Relaxed structures: Fm-3m NbC(100) on C2/m NbSb2(20-1)

10 cells of NbC(100) on 4 of NbSb2(20-1), with [01-3] along [010]; the film is strained by +3.4% and +3.2% in the plane and −1.0% along its normal. The learned potential PET-MAD placed the film on the substrate, for up to three pairs of terminations. DFT then relaxed up to 6 Å on each side of the interface, with the rest of the substrate held and the rest of the film rigid, and the same atoms of each slab alone.

The interface (60 C, 84 Nb and 48 Sb atoms), relaxed in r2SCAN+rVV10:
192
Lattice="-7.3157 0 0 0 -14.6091 0 0 0 40.32" pbc="T T F"
Sb -3.663 -8.088 6.831
Sb -0.005 -8.088 6.831
Sb -5.492 -0.784 6.831
Sb -1.834 -0.784 6.831
Sb -3.662 -12.195 7.081
Sb -0.004 -12.195 7.081
Sb -5.491 -4.891 7.081
Sb -1.833 -4.891 7.081
Nb -5.494 -10.085 7.901
Nb -1.836 -10.085 7.901
Nb -3.665 -2.781 7.901
Nb -0.007 -2.781 7.901
Nb -3.662 -14.484 8.998
Nb -0.005 -14.484 8.998
Nb -5.491 -7.18 8.998
Nb -1.833 -7.18 8.998
Sb -5.493 -12.398 9.546
Sb -1.835 -12.398 9.546
Sb -3.664 -5.094 9.546
Sb -0.006 -5.094 9.546
Sb -3.662 -9.25 9.931
Sb -0.004 -9.25 9.931
Sb -5.491 -1.945 9.931
Sb -1.833 -1.945 9.931
Sb -5.487 -7.352 11.906
Sb -1.829 -7.352 11.906
Sb -3.658 -0.048 11.906
Sb 0 -0.048 11.906
Sb -5.487 -11.511 12.227
Sb -1.829 -11.511 12.227
Sb -3.658 -4.207 12.227
Sb 0 -4.207 12.227
Nb -3.658 -9.428 12.861
Nb 0 -9.428 12.861
Nb -5.487 -2.124 12.861
Nb -1.829 -2.124 12.861
Nb -5.487 -13.8 14.015
Nb -1.829 -13.8 14.015
Nb -3.658 -6.495 14.015
Nb 0 -6.495 14.015
Sb -3.658 -11.717 14.649
Sb 0 -11.717 14.649
Sb -5.487 -4.412 14.649
Sb -1.829 -4.412 14.649
Sb -5.487 -8.571 14.97
Sb -1.829 -8.571 14.97
Sb -3.658 -1.267 14.97
Sb 0 -1.267 14.97
Sb -7.293 -6.683 16.928
Sb -3.657 -6.683 16.946
Sb -5.461 -14.024 16.968
Sb -1.866 -14.03 16.997
Sb -3.632 -10.865 17.329
Sb -5.487 -3.524 17.336
Sb -1.819 -3.533 17.344
Sb -7.31 -10.866 17.412
Nb -5.466 -8.766 17.923
Nb -1.793 -8.76 17.88
Nb -0.023 -1.409 17.938
Nb -3.659 -1.492 17.979
Nb -1.825 -5.854 19.011
Nb -5.479 -5.821 19.012
Nb -3.647 -13.109 19.126
Sb -5.381 -10.991 19.838
Sb -1.792 -10.955 19.838
Sb -0.034 -3.806 19.831
Sb -7.309 -7.801 19.906
Sb -3.683 -3.864 19.924
Sb -5.493 -0.614 19.926
Sb -3.603 -7.869 19.963
Sb -1.815 -0.584 20.036
Nb -7.225 -13.039 20.332
C -7.245 -12.991 22.382
C -1.42 -1.349 22.424
C -5.807 -9.978 22.54
C -4.303 -14.453 22.572
Nb -2.3 -13.752 22.639
Nb -5.002 -12.091 22.619
C -2.883 -11.504 22.556
C -1.424 -8.615 22.616
C -4.37 -7.085 22.607
C -7.255 -5.66 22.608
C -2.84 -4.228 22.577
C -5.772 -2.758 22.612
Nb -0.747 -10.692 22.658
Nb -3.564 -9.239 22.671
Nb -6.517 -7.879 22.695
Nb -2.111 -6.344 22.691
Nb -5.129 -4.984 22.682
Nb -0.66 -3.458 22.681
Nb -3.627 -2.16 22.703
Nb -6.381 -0.582 22.655
C -2.154 -13.702 24.741
Nb -7.224 -12.991 24.683
Nb -4.388 -14.383 24.802
C -5.071 -12.213 24.75
Nb -2.865 -11.505 24.792
C -0.689 -10.774 24.761
Nb -5.801 -10.076 24.791
C -3.599 -9.298 24.777
Nb -1.391 -8.522 24.822
C -6.529 -7.857 24.804
Nb -4.347 -7.138 24.823
C -2.137 -6.383 24.776
Nb -7.271 -5.64 24.827
C -5.078 -4.94 24.781
Nb -2.851 -4.245 24.82
C -0.677 -3.458 24.795
Nb -5.841 -2.719 24.816
C -3.604 -2.031 24.763
Nb -1.374 -1.258 24.771
C -6.529 -0.547 24.778
C -4.33 -14.427 27.002
Nb -2.148 -13.672 26.98
C -7.269 -12.96 26.973
Nb -5.088 -12.236 26.979
C -2.874 -11.499 27.004
Nb -0.664 -10.79 26.982
C -5.802 -10.043 27.006
Nb -3.606 -9.334 26.998
C -1.414 -8.593 27.017
Nb -6.523 -7.851 27.009
C -4.338 -7.121 27.02
Nb -2.151 -6.373 26.993
C -7.262 -5.661 27.026
Nb -5.077 -4.937 27.004
C -2.874 -4.193 27.016
Nb -0.673 -3.46 26.992
C -5.797 -2.736 27.018
Nb -3.612 -2.017 26.988
C -1.413 -1.273 26.98
Nb -6.535 -0.513 26.976
Nb -4.338 -14.424 29.21
C -2.144 -13.694 29.21
Nb -7.265 -12.963 29.21
C -5.07 -12.233 29.21
Nb -2.875 -11.502 29.21
C -0.681 -10.772 29.21
Nb -5.801 -10.042 29.21
C -3.607 -9.311 29.21
Nb -1.412 -8.581 29.21
C -6.533 -7.85 29.21
Nb -4.338 -7.12 29.21
C -2.144 -6.389 29.21
Nb -7.265 -5.659 29.21
C -5.07 -4.928 29.21
Nb -2.875 -4.198 29.21
C -0.681 -3.467 29.21
Nb -5.801 -2.737 29.21
C -3.607 -2.007 29.21
Nb -1.412 -1.276 29.21
C -6.533 -0.546 29.21
Nb -2.142 -13.692 31.39
Nb -5.068 -12.232 31.39
Nb -0.679 -10.771 31.39
Nb -3.605 -9.31 31.39
Nb -6.532 -7.849 31.39
Nb -2.142 -6.388 31.39
Nb -5.068 -4.927 31.39
Nb -0.679 -3.466 31.39
Nb -3.605 -2.005 31.39
Nb -6.532 -0.544 31.39
C -4.337 -14.425 31.451
C -7.264 -12.964 31.451
C -2.874 -11.503 31.451
C -5.8 -10.042 31.451
C -1.411 -8.581 31.451
C -4.337 -7.12 31.451
C -7.264 -5.659 31.451
C -2.874 -4.198 31.451
C -5.8 -2.737 31.451
C -1.411 -1.276 31.451
Nb -4.338 -14.422 33.488
Nb -7.264 -12.962 33.488
Nb -2.874 -11.501 33.488
Nb -5.801 -10.04 33.488
Nb -1.411 -8.579 33.488
Nb -4.338 -7.118 33.488
Nb -7.264 -5.657 33.488
Nb -2.874 -4.196 33.488
Nb -5.801 -2.735 33.488
Nb -1.411 -1.274 33.488
C -2.142 -13.696 33.678
C -5.068 -12.235 33.678
C -0.678 -10.774 33.678
C -3.605 -9.313 33.678
C -6.531 -7.852 33.678
C -2.142 -6.391 33.678
C -5.068 -4.931 33.678
C -0.678 -3.47 33.678
C -3.605 -2.009 33.678
C -6.531 -0.548 33.678

The strained slab of Fm-3m NbC(100) alone (60 C and 60 Nb atoms), relaxed in r2SCAN+rVV10:
120
Lattice="-7.3157 0 0 0 -14.6091 0 0 0 25.6" pbc="T T F"
C -4.562 -14.16 7.252
C -0.173 -12.699 7.252
C -3.099 -11.238 7.252
C -6.025 -9.777 7.251
C -1.636 -8.316 7.252
C -4.562 -6.855 7.252
C -0.172 -5.394 7.252
C -3.099 -3.933 7.252
C -6.025 -2.473 7.252
C -1.636 -1.012 7.252
Nb -2.366 -13.43 7.401
Nb -5.292 -11.969 7.401
Nb -0.902 -10.509 7.401
Nb -3.829 -9.047 7.401
Nb -6.755 -7.587 7.401
Nb -2.366 -6.125 7.401
Nb -5.292 -4.665 7.401
Nb -0.902 -3.204 7.401
Nb -3.829 -1.743 7.401
Nb -6.755 -0.281 7.401
C -2.366 -13.43 9.449
C -5.292 -11.969 9.449
C -0.903 -10.508 9.449
C -3.829 -9.047 9.449
C -6.755 -7.586 9.449
C -2.366 -6.125 9.449
C -5.292 -4.665 9.449
C -0.903 -3.204 9.449
C -3.829 -1.743 9.449
C -6.755 -0.282 9.449
Nb -4.56 -14.161 9.512
Nb -0.171 -12.701 9.512
Nb -3.097 -11.239 9.512
Nb -6.022 -9.778 9.512
Nb -1.634 -8.318 9.512
Nb -4.559 -6.857 9.512
Nb -0.171 -5.396 9.512
Nb -3.098 -3.935 9.512
Nb -6.024 -2.474 9.512
Nb -1.634 -1.013 9.512
C -4.556 -14.161 11.714
Nb -2.361 -13.436 11.68
C -0.169 -12.703 11.714
Nb -5.292 -11.971 11.68
C -3.094 -11.242 11.714
Nb -0.896 -10.513 11.68
C -6.019 -9.779 11.714
Nb -3.825 -9.05 11.681
C -1.632 -8.32 11.714
Nb -6.752 -7.59 11.679
C -4.556 -6.857 11.714
Nb -2.36 -6.128 11.68
C -0.167 -5.398 11.714
Nb -5.29 -4.667 11.68
C -3.095 -3.936 11.714
Nb -0.899 -3.208 11.679
C -6.02 -2.475 11.714
Nb -3.825 -1.745 11.68
C -1.63 -1.016 11.714
Nb -6.75 -0.284 11.679
Nb -4.561 -14.16 13.907
C -2.366 -13.429 13.907
Nb -0.172 -12.699 13.907
C -5.293 -11.968 13.907
Nb -3.098 -11.238 13.907
C -0.903 -10.508 13.907
Nb -6.024 -9.777 13.907
C -3.83 -9.047 13.907
Nb -1.635 -8.316 13.907
C -6.756 -7.586 13.907
Nb -4.561 -6.855 13.907
C -2.366 -6.125 13.907
Nb -0.172 -5.394 13.907
C -5.293 -4.664 13.907
Nb -3.098 -3.933 13.907
C -0.903 -3.203 13.907
Nb -6.024 -2.473 13.907
C -3.83 -1.742 13.907
Nb -1.635 -1.012 13.907
C -6.756 -0.281 13.907
C -4.56 -14.16 16.148
Nb -2.365 -13.428 16.087
C -0.171 -12.699 16.148
Nb -5.291 -11.967 16.087
C -3.097 -11.238 16.148
Nb -0.902 -10.506 16.087
C -6.023 -9.777 16.148
Nb -3.828 -9.045 16.087
C -1.634 -8.316 16.148
Nb -6.754 -7.584 16.087
C -4.56 -6.855 16.148
Nb -2.365 -6.123 16.087
C -0.171 -5.394 16.148
Nb -5.291 -4.662 16.087
C -3.097 -3.933 16.148
Nb -0.902 -3.201 16.087
C -6.023 -2.473 16.148
Nb -3.828 -1.74 16.087
C -1.634 -1.012 16.148
Nb -6.754 -0.28 16.087
Nb -4.56 -14.158 18.185
Nb -0.171 -12.697 18.185
Nb -3.097 -11.236 18.185
Nb -6.023 -9.775 18.185
Nb -1.634 -8.314 18.185
Nb -4.56 -6.853 18.185
Nb -0.171 -5.393 18.185
Nb -3.097 -3.932 18.185
Nb -6.023 -2.471 18.185
Nb -1.634 -1.01 18.185
C -2.364 -13.431 18.375
C -5.291 -11.97 18.375
C -0.901 -10.509 18.375
C -3.827 -9.049 18.375
C -6.754 -7.588 18.375
C -2.364 -6.127 18.375
C -5.291 -4.666 18.375
C -0.901 -3.205 18.375
C -3.827 -1.744 18.375
C -6.754 -0.283 18.375
